Relaxed point defects in Ba3Bi2Se6 (C2/m)

Each is one defect in a periodic cell, named by the atoms that it adds and removes. Nearby atoms may have rearranged, and its site needn't be the most stable one. Unless it was free, the lattice is the bulk crystal's, which may come from another functional.

One Se vacancy (Ba18Bi12Se35), relaxed in r2SCAN+rVV10:
65
Lattice="0 -13.341 0 -9.9661 6.6705 7.8443 0.8962 -13.341 -16.7732" pbc="T T T"
Se 0.053 -24.627 -14.554
Se 0.081 -20.012 -14.57
Se 0.053 -15.396 -14.554
Ba -1.829 -20.012 -11.896
Se -5.086 -20.012 -11.77
Ba -1.743 -15.626 -11.821
Se -5.011 -15.473 -11.827
Se -5.011 -11.209 -11.827
Ba -1.743 -11.056 -11.821
Bi -5.625 -17.759 -10.009
Bi -5.677 -13.341 -10.005
Bi -5.625 -8.923 -10.009
Se -2.58 -17.792 -9.471
Se -2.556 -13.341 -9.492
Se -2.58 -8.891 -9.471
Ba 0.444 -17.782 -8.383
Ba 0.444 -8.9 -8.383
Se -6.098 -15.601 -7.865
Se -6.098 -11.081 -7.865
Se -6.014 -6.671 -7.915
Bi -2.996 -15.554 -7.318
Bi -2.996 -11.128 -7.318
Bi -2.997 -6.671 -7.311
Se -0.382 -15.556 -6.212
Se -0.382 -11.126 -6.212
Se -0.368 -6.671 -6.212
Se -3.598 -8.896 -5.563
Se -3.598 -4.445 -5.563
Ba -6.863 -13.341 -5.488
Se -3.586 -13.341 -5.541
Ba -6.888 -8.883 -5.45
Ba -6.888 -4.458 -5.45
Ba -2.228 -15.598 -3.455
Ba -2.228 -11.084 -3.455
Ba -2.229 -6.671 -3.468
Se -5.497 -15.564 -3.388
Se -5.497 -11.118 -3.388
Se -5.524 -6.671 -3.395
Se -8.723 -13.341 -2.722
Se -8.71 -8.917 -2.71
Se -8.71 -4.424 -2.71
Bi -6.148 -13.341 -1.622
Bi -6.017 -8.905 -1.615
Bi -6.017 -4.436 -1.615
Se -3.064 -8.826 -1.146
Se -3.064 -4.516 -1.146
Se -3.036 -13.341 -0.977
Ba -9.5 -6.671 -0.564
Ba -0.121 -8.941 0.08
Ba -0.121 -4.4 0.08
Se -6.483 -6.671 0.541
Se -6.504 -11.18 0.552
Se -6.504 -2.161 0.552
Bi -3.476 -6.671 1.043
Bi -3.494 -11.389 1.192
Bi -3.494 -1.952 1.192
Se -3.989 -8.936 2.799
Se -3.989 -4.405 2.799
Ba -7.259 -8.905 2.911
Ba -7.259 -4.436 2.911
Ba -7.388 0 2.945
Se -9.145 -4.379 5.663
Se -9.145 4.379 5.663
Se -9.186 0 5.762
Ba -9.913 -6.671 7.776
